Relaxed structures from a DFT study of GaEt3 adsorbed on fluorinated monoclinic HfO2(-111), with 18.3 F per nm²

They can include metastable forms and reference structures, such as a clean host or a free molecule. Learned potentials proposed many of the starting structures, and made any amorphous part.

A slab (C6F48GaH15Hf36O48), relaxed in r2SCAN+rVV10 with the first 48 atoms held:
154
Lattice="11.8704 0 0 -4.9449 11.0328 0 0 0 32" pbc="T T F"
F 9.338 1.95 5.002
F 3.736 5.632 5
F -1.868 9.308 5
F 0.893 5.012 5.549
F 6.496 1.331 5.55
F 7.156 8.689 5.55
F 2.478 2.905 5.79
F 8.741 6.584 5.793
F 3.136 10.257 5.793
F -0.059 2.375 5.91
F 6.208 6.051 5.912
F 0.603 9.726 5.913
F 7.902 3.656 6.112
F 2.297 7.333 6.113
F -3.308 11.009 6.113
F 10.588 0.273 6.436
F 4.982 3.952 6.436
F -0.624 7.63 6.437
O 4.238 0.622 6.831
Hf 9.644 2.478 6.787
O -1.368 4.301 6.831
Hf 4.039 6.155 6.787
O 4.898 7.978 6.832
Hf -1.566 9.832 6.787
Hf 6.326 0.195 7.047
Hf 0.721 3.875 7.045
Hf 6.986 7.552 7.046
Hf 3.796 2.488 7.232
Hf -1.809 6.166 7.234
Hf 4.457 9.844 7.234
F 8.348 0.873 7.5
F 2.743 4.551 7.499
F -2.862 8.229 7.502
Hf 0.484 0.349 7.714
Hf 6.749 4.027 7.713
Hf 1.143 7.705 7.713
F 1.806 2.053 7.871
O 5.873 2.157 7.941
F 8.072 5.729 7.873
O 0.267 5.835 7.941
F 2.467 9.407 7.875
O 6.533 9.512 7.942
O -0.677 2.062 8.205
O 5.588 5.74 8.205
O -0.017 9.419 8.206
O 8.494 3.226 8.455
O 2.889 6.904 8.455
O -2.716 10.583 8.455
O 3.811 2.914 9.173
O -1.793 6.588 9.173
O 4.472 10.271 9.172
O 6.6 0.204 9.478
O 0.998 3.879 9.482
O 7.263 7.557 9.478
O 0.212 0.251 9.816
O 6.476 3.929 9.815
O 0.872 7.605 9.815
Hf 5.504 1.972 10.089
Hf -0.099 5.649 10.09
Hf 6.163 9.328 10.091
O 4.211 0.42 10.273
Hf -0.291 2.311 10.299
O -1.392 4.097 10.27
Hf 5.974 5.989 10.291
O 4.872 7.774 10.26
Hf 0.368 9.667 10.297
O 9.632 1.685 10.535
Hf 8.53 3.47 10.514
O 4.028 5.362 10.536
Hf 2.925 7.148 10.509
O -1.58 9.038 10.533
Hf -2.68 10.824 10.514
Hf 8.343 0.133 10.717
Hf 2.739 3.808 10.721
Hf -2.866 7.486 10.716
O 1.762 1.849 10.991
O 8.025 5.528 10.989
O 2.418 9.209 10.983
O 7.244 1.905 11.33
O 1.644 5.58 11.334
O -3.967 9.257 11.332
O 4.431 2.862 11.646
O -1.168 6.543 11.64
O 5.089 10.22 11.642
O 6.005 6.237 12.348
O -0.265 2.544 12.354
O 0.393 9.899 12.351
O 2.647 0.04 12.61
O 8.922 3.731 12.606
O 3.333 7.425 12.593
F 0.169 0.045 12.945
O 2.362 3.612 12.864
F 6.435 3.733 12.94
O -3.234 7.296 12.853
F 0.845 7.397 12.944
O 3.024 10.978 12.856
Hf 1.489 1.75 13.089
Hf 7.763 5.434 13.087
Hf 2.151 9.117 13.082
F 5.495 1.204 13.308
F -0.108 4.886 13.313
F 6.157 8.573 13.308
Hf 4.447 3.275 13.582
Hf -1.152 6.959 13.576
Hf 5.103 10.637 13.581
Hf 7.514 1.893 13.779
Hf 1.91 5.558 13.779
Hf -3.688 9.25 13.764
O 4.005 5.151 13.927
O 9.606 1.471 13.975
Hf -1.411 3.294 14.038
Hf 4.853 6.973 13.994
O -1.599 8.823 13.973
Hf -0.751 10.65 14.043
F 3.252 1.818 14.38
F -2.353 5.51 14.38
F 3.905 9.185 14.38
F 0.336 2.117 14.694
F 6.598 5.804 14.685
F 0.992 9.471 14.686
F 8.321 3.389 14.908
F 2.737 7.05 14.897
F -2.89 10.73 14.915
F 5.801 2.836 15.002
F 0.187 6.528 15.012
F 6.438 10.208 15.015
F 8.014 8.088 15.243
F 7.364 0.735 15.259
F 1.763 4.413 15.268
F 4.522 0.155 15.819
F -1.084 3.839 15.812
F 5.205 7.551 15.788
H 4.995 4.938 16.474
H 2.357 8.776 16.79
H 3.812 3.873 17.247
H 4.599 9.943 17.3
C 4.49 4.718 17.42
H 2.892 6.19 17.372
H 7.407 9.31 17.503
H 2.119 10.315 17.609
H 7.26 6.758 17.662
C 2.556 9.317 17.718
C 3.771 5.947 17.979
C 4.049 9.349 18.043
H 5.275 4.368 18.093
Ga 4.91 7.567 18.095
C 6.848 7.418 18.435
C 7.578 8.762 18.433
H -3.209 8.653 18.55
H 1.994 8.799 18.499
H 3.376 5.718 18.975
H 4.221 9.865 18.994
H 7.23 9.405 19.245
H 7.015 6.896 19.383

A slab (C6F48GaH15Hf36O48), relaxed in r2SCAN+rVV10 with the first 48 atoms held:
154
Lattice="11.8704 0 0 -4.9449 11.0328 0 0 0 32" pbc="T T F"
F 9.338 1.95 5.002
F 3.736 5.632 5
F -1.868 9.308 5
F 0.893 5.012 5.549
F 6.496 1.331 5.55
F 7.156 8.689 5.55
F 2.478 2.905 5.79
F 8.741 6.584 5.793
F 3.136 10.257 5.793
F -0.059 2.375 5.91
F 6.208 6.051 5.912
F 0.603 9.726 5.913
F 7.902 3.656 6.112
F 2.297 7.333 6.113
F -3.308 11.009 6.113
F 10.588 0.273 6.436
F 4.982 3.952 6.436
F -0.624 7.63 6.437
O 4.238 0.622 6.831
Hf 9.644 2.478 6.787
O -1.368 4.301 6.831
Hf 4.039 6.155 6.787
O 4.898 7.978 6.832
Hf -1.566 9.832 6.787
Hf 6.326 0.195 7.047
Hf 0.721 3.875 7.045
Hf 6.986 7.552 7.046
Hf 3.796 2.488 7.232
Hf -1.809 6.166 7.234
Hf 4.457 9.844 7.234
F 8.348 0.873 7.5
F 2.743 4.551 7.499
F -2.862 8.229 7.502
Hf 0.484 0.349 7.714
Hf 6.749 4.027 7.713
Hf 1.143 7.705 7.713
F 1.806 2.053 7.871
O 5.873 2.157 7.941
F 8.072 5.729 7.873
O 0.267 5.835 7.941
F 2.467 9.407 7.875
O 6.533 9.512 7.942
O -0.677 2.062 8.205
O 5.588 5.74 8.205
O -0.017 9.419 8.206
O 8.494 3.226 8.455
O 2.889 6.904 8.455
O -2.716 10.583 8.455
O 3.811 2.914 9.169
O -1.794 6.592 9.177
O 4.472 10.267 9.172
O 6.601 0.201 9.476
O 0.995 3.882 9.478
O 7.264 7.558 9.486
O 0.212 0.249 9.816
O 6.476 3.929 9.814
O 0.87 7.606 9.816
Hf 5.503 1.971 10.086
Hf -0.104 5.651 10.094
Hf 6.164 9.327 10.092
O 4.209 0.419 10.261
Hf -0.294 2.311 10.292
O -1.394 4.097 10.269
Hf 5.974 5.989 10.3
O 4.871 7.775 10.27
Hf 0.367 9.667 10.298
O 9.63 1.683 10.528
Hf 8.528 3.468 10.509
O 4.027 5.362 10.537
Hf 2.925 7.148 10.513
O -1.579 9.039 10.54
Hf -2.68 10.826 10.514
Hf 8.343 0.131 10.714
Hf 2.739 3.807 10.712
Hf -2.866 7.484 10.728
O 1.753 1.854 10.986
O 8.028 5.525 10.99
O 2.422 9.207 10.987
O 7.242 1.901 11.328
O 1.641 5.58 11.332
O -3.964 9.257 11.343
O 4.432 2.86 11.634
O 5.093 10.224 11.638
O -1.178 6.538 11.656
O -0.276 2.538 12.352
O 6.01 6.235 12.352
O 0.402 9.925 12.35
O 2.658 0.067 12.601
O 8.923 3.711 12.593
O 3.307 7.401 12.609
O 2.369 3.616 12.847
F 0.173 0.049 12.946
F 6.436 3.725 12.93
O -3.24 7.288 12.873
F 0.827 7.426 12.904
O 3.028 10.981 12.855
Hf 1.49 1.76 13.087
Hf 7.756 5.427 13.085
Hf 2.151 9.117 13.084
F 5.492 1.218 13.314
F -0.096 4.871 13.298
F 6.144 8.579 13.312
Hf 4.444 3.278 13.572
Hf -1.144 6.965 13.595
Hf 5.101 10.643 13.577
Hf 1.93 5.58 13.744
Hf 7.513 1.897 13.764
Hf -3.696 9.25 13.757
O 4.021 5.149 13.947
O -1.608 8.835 13.938
O 9.606 1.48 13.98
Hf -1.414 3.3 14.01
Hf 4.86 6.978 14.044
Hf -0.754 10.658 14.031
F -2.326 5.465 14.344
F 3.245 1.83 14.386
F 3.904 9.188 14.378
F 0.332 2.145 14.692
F 6.607 5.796 14.692
F 0.986 9.457 14.688
F 8.312 3.403 14.884
F 2.751 7.048 14.914
F -2.896 10.737 14.901
F 5.784 2.862 15.007
F 0.276 6.503 14.952
F 6.418 10.235 15.02
F 7.351 0.743 15.25
F 1.791 4.414 15.232
F 7.966 8.122 15.25
F 4.514 0.146 15.815
F -1.103 3.844 15.828
F 5.189 7.516 15.82
H -1.876 6.989 16.167
H 8.08 4.967 16.94
H -0.896 8.293 16.874
C -1.463 7.385 17.11
H 8.244 2.401 17.286
H 1.101 3.027 17.311
H 0.326 6.178 17.367
H -2.349 7.688 17.671
H 6.706 3.061 17.825
C -0.642 6.333 17.85
C 8.369 4.499 17.888
C 7.786 3.09 18.001
Ga -1.535 4.576 18.068
H 10.867 2.118 18.406
C 0.962 3.04 18.395
H 7.938 5.147 18.66
H 1.495 2.176 18.803
C -0.522 3.036 18.763
H 1.465 3.936 18.767
H -0.409 6.705 18.854
H 7.965 2.668 18.992
H -0.641 3.017 19.853

A slab (C6F48GaH15Hf36O48), relaxed in r2SCAN+rVV10 with the first 48 atoms held:
154
Lattice="11.8704 0 0 -4.9449 11.0328 0 0 0 32" pbc="T T F"
F 9.338 1.95 5.002
F 3.736 5.632 5
F -1.868 9.308 5
F 0.893 5.012 5.549
F 6.496 1.331 5.55
F 7.156 8.689 5.55
F 2.478 2.905 5.79
F 8.741 6.584 5.793
F 3.136 10.257 5.793
F -0.059 2.375 5.91
F 6.208 6.051 5.912
F 0.603 9.726 5.913
F 7.902 3.656 6.112
F 2.297 7.333 6.113
F -3.308 11.009 6.113
F 10.588 0.273 6.436
F 4.982 3.952 6.436
F -0.624 7.63 6.437
O 4.238 0.622 6.831
Hf 9.644 2.478 6.787
O -1.368 4.301 6.831
Hf 4.039 6.155 6.787
O 4.898 7.978 6.832
Hf -1.566 9.832 6.787
Hf 6.326 0.195 7.047
Hf 0.721 3.875 7.045
Hf 6.986 7.552 7.046
Hf 3.796 2.488 7.232
Hf -1.809 6.166 7.234
Hf 4.457 9.844 7.234
F 8.348 0.873 7.5
F 2.743 4.551 7.499
F -2.862 8.229 7.502
Hf 0.484 0.349 7.714
Hf 6.749 4.027 7.713
Hf 1.143 7.705 7.713
F 1.806 2.053 7.871
O 5.873 2.157 7.941
F 8.072 5.729 7.873
O 0.267 5.835 7.941
F 2.467 9.407 7.875
O 6.533 9.512 7.942
O -0.677 2.062 8.205
O 5.588 5.74 8.205
O -0.017 9.419 8.206
O 8.494 3.226 8.455
O 2.889 6.904 8.455
O -2.716 10.583 8.455
O 3.81 2.913 9.172
O -1.793 6.591 9.17
O 4.474 10.266 9.178
O 6.606 0.209 9.493
O 0.997 3.88 9.481
O 7.262 7.556 9.482
O 0.21 0.25 9.819
O 6.479 3.926 9.816
O 0.87 7.607 9.815
Hf 5.49 1.981 10.104
Hf -0.096 5.648 10.087
Hf 6.165 9.328 10.1
O 4.206 0.422 10.262
Hf -0.291 2.314 10.297
O -1.399 4.099 10.258
Hf 5.97 5.987 10.291
O 4.874 7.774 10.275
Hf 0.371 9.674 10.302
O 9.627 1.684 10.537
Hf 8.534 3.474 10.503
O 4.023 5.364 10.517
Hf 2.921 7.145 10.508
O -1.572 9.039 10.545
Hf -2.679 10.825 10.516
Hf 8.353 0.119 10.722
Hf 2.749 3.808 10.728
Hf -2.861 7.481 10.713
O 1.762 1.852 10.984
O 8.019 5.526 10.993
O 2.422 9.204 10.986
O 1.637 5.581 11.335
O -3.958 9.254 11.333
O 7.244 1.903 11.356
O -1.174 6.53 11.634
O 4.441 2.878 11.651
O 5.094 10.212 11.662
O -0.262 2.585 12.343
O 5.979 6.188 12.352
O 0.426 9.972 12.351
O 2.636 0.046 12.611
O 8.892 3.714 12.603
O 3.303 7.387 12.587
O -3.237 7.279 12.845
F 0.166 0.072 12.914
O 2.352 3.63 12.865
F 0.814 7.427 12.923
O 3.046 10.962 12.871
Hf 1.48 1.766 13.073
F 6.422 3.699 13.074
Hf 7.739 5.429 13.092
Hf 2.147 9.11 13.082
F -0.12 4.901 13.323
F 6.186 8.533 13.276
F 5.478 1.3 13.395
Hf 7.587 1.903 13.637
Hf 4.395 3.3 13.641
Hf -1.172 6.957 13.57
Hf 5.143 10.632 13.616
Hf -3.654 9.248 13.737
Hf 1.904 5.6 13.757
O 9.639 1.482 13.898
O -1.557 8.838 13.9
Hf -1.41 3.316 14.049
O 3.972 5.195 13.967
Hf 4.849 6.991 14.006
Hf -0.74 10.682 14.058
F 3.945 9.118 14.304
F 3.195 1.807 14.386
F -2.36 5.484 14.376
F 0.32 2.113 14.686
F 6.595 5.861 14.697
F 1.015 9.499 14.694
F 8.314 3.357 14.895
F 2.688 7.113 14.885
F 6.584 10.123 14.948
F -2.834 10.689 14.93
F 0.168 6.557 15.008
F 7.227 0.896 15.192
F 5.457 3.064 15.23
F 1.743 4.449 15.25
F 8.128 8.061 15.221
F -1.103 3.805 15.843
F 5.193 7.606 15.803
F 4.508 0.131 15.852
H 4.223 10.802 15.885
H 10.64 0.226 16.785
C 4.687 10.854 16.892
H 2.318 8.417 17.077
H 8.729 1.777 17.338
H 3.493 6.133 17.268
H -4.08 9.572 17.389
C 8.768 0.76 17.738
Ga 4.719 9.012 17.693
H 7.741 0.401 17.819
C 2.961 8.15 17.922
C 3.008 6.633 18.111
H 2.011 6.195 18.211
H 6.632 7.46 18.212
C 7.541 9.418 18.441
C 6.37 8.448 18.603
H 9.175 0.834 18.751
H 2.491 8.618 18.796
H -3.424 9.06 18.939
H -4.559 10.401 18.861
H 3.576 6.361 19.004
H 6.145 8.293 19.664

A slab (C6F48GaH15Hf36O48), relaxed in r2SCAN+rVV10 with the first 48 atoms held:
154
Lattice="11.8704 0 0 -4.9449 11.0328 0 0 0 32" pbc="T T F"
F 9.338 1.95 5.002
F 3.736 5.632 5
F -1.868 9.308 5
F 0.893 5.012 5.549
F 6.496 1.331 5.55
F 7.156 8.689 5.55
F 2.478 2.905 5.79
F 8.741 6.584 5.793
F 3.136 10.257 5.793
F -0.059 2.375 5.91
F 6.208 6.051 5.912
F 0.603 9.726 5.913
F 7.902 3.656 6.112
F 2.297 7.333 6.113
F -3.308 11.009 6.113
F 10.588 0.273 6.436
F 4.982 3.952 6.436
F -0.624 7.63 6.437
O 4.238 0.622 6.831
Hf 9.644 2.478 6.787
O -1.368 4.301 6.831
Hf 4.039 6.155 6.787
O 4.898 7.978 6.832
Hf -1.566 9.832 6.787
Hf 6.326 0.195 7.047
Hf 0.721 3.875 7.045
Hf 6.986 7.552 7.046
Hf 3.796 2.488 7.232
Hf -1.809 6.166 7.234
Hf 4.457 9.844 7.234
F 8.348 0.873 7.5
F 2.743 4.551 7.499
F -2.862 8.229 7.502
Hf 0.484 0.349 7.714
Hf 6.749 4.027 7.713
Hf 1.143 7.705 7.713
F 1.806 2.053 7.871
O 5.873 2.157 7.941
F 8.072 5.729 7.873
O 0.267 5.835 7.941
F 2.467 9.407 7.875
O 6.533 9.512 7.942
O -0.677 2.062 8.205
O 5.588 5.74 8.205
O -0.017 9.419 8.206
O 8.494 3.226 8.455
O 2.889 6.904 8.455
O -2.716 10.583 8.455
O 3.811 2.913 9.172
O -1.794 6.588 9.172
O 4.471 10.271 9.172
O 6.6 0.202 9.479
O 0.998 3.879 9.482
O 7.261 7.558 9.479
O 0.211 0.25 9.816
O 6.476 3.928 9.815
O 0.872 7.605 9.815
Hf 5.505 1.972 10.089
Hf -0.101 5.649 10.09
Hf 6.161 9.329 10.091
O 4.211 0.419 10.272
Hf -0.292 2.311 10.299
O -1.393 4.096 10.269
Hf 5.973 5.988 10.293
O 4.87 7.775 10.265
Hf 0.367 9.666 10.298
O 9.632 1.685 10.536
Hf 8.53 3.47 10.515
O 4.027 5.361 10.536
Hf 2.925 7.148 10.511
O -1.581 9.039 10.533
Hf -2.68 10.826 10.513
Hf 8.342 0.133 10.719
Hf 2.739 3.806 10.72
Hf -2.867 7.484 10.715
O 1.761 1.848 10.99
O 8.022 5.528 10.988
O 2.418 9.208 10.986
O 7.244 1.903 11.331
O 1.642 5.58 11.336
O -3.967 9.258 11.334
O 4.432 2.859 11.644
O -1.169 6.544 11.638
O 5.088 10.221 11.641
O -0.264 2.548 12.354
O 6.004 6.239 12.35
O 0.393 9.902 12.354
O 2.646 0.04 12.609
O 8.923 3.734 12.606
O 3.321 7.415 12.6
O -3.235 7.295 12.848
F 0.165 0.049 12.94
O 2.363 3.611 12.857
F 6.436 3.731 12.935
F 0.839 7.402 12.941
O 3.023 10.976 12.862
Hf 1.488 1.753 13.09
Hf 7.761 5.433 13.088
Hf 2.149 9.116 13.084
F 5.495 1.207 13.315
F -0.116 4.891 13.308
F 6.152 8.575 13.304
Hf 4.447 3.276 13.58
Hf -1.157 6.958 13.576
Hf 5.101 10.637 13.582
Hf -3.688 9.257 13.744
Hf 7.514 1.895 13.784
Hf 1.911 5.566 13.76
O 4.005 5.152 13.918
O 9.604 1.473 13.974
Hf -1.411 3.296 14.038
Hf 4.856 6.972 14.005
O -1.601 8.824 13.969
Hf -0.753 10.65 14.044
F 3.251 1.82 14.38
F -2.359 5.513 14.384
F 3.912 9.17 14.376
F 0.331 2.112 14.694
F 6.59 5.787 14.685
F 0.998 9.474 14.693
F 8.32 3.391 14.909
F 2.739 7.038 14.91
F -2.894 10.732 14.91
F 5.799 2.849 15.005
F 0.183 6.535 15.008
F 6.434 10.213 15.014
F 1.737 4.409 15.238
F 7.997 8.095 15.22
F 7.36 0.74 15.266
F 4.515 0.151 15.822
F -1.087 3.838 15.814
F 5.223 7.525 15.803
H 3.826 5.134 16.507
H 4.292 9.768 16.968
H 4.224 3.549 17.186
H 6.312 4.936 17.221
H 8.421 6.6 17.206
C 4.172 4.622 17.41
H 7.293 8.878 17.615
H 3.039 7.683 17.778
C 5.497 5.194 17.906
C 3.941 9.648 17.999
H 3.371 4.756 18.142
Ga 5.505 7.164 18.134
H 2.99 10.184 18.079
C 8.454 7.124 18.165
H -2.46 7.656 18.215
C 7.253 8.057 18.338
C 3.819 8.168 18.375
H 4.663 10.165 18.635
H 5.771 4.732 18.861
H 8.476 6.351 18.938
H 7.287 8.537 19.323
H 3.492 8.076 19.417
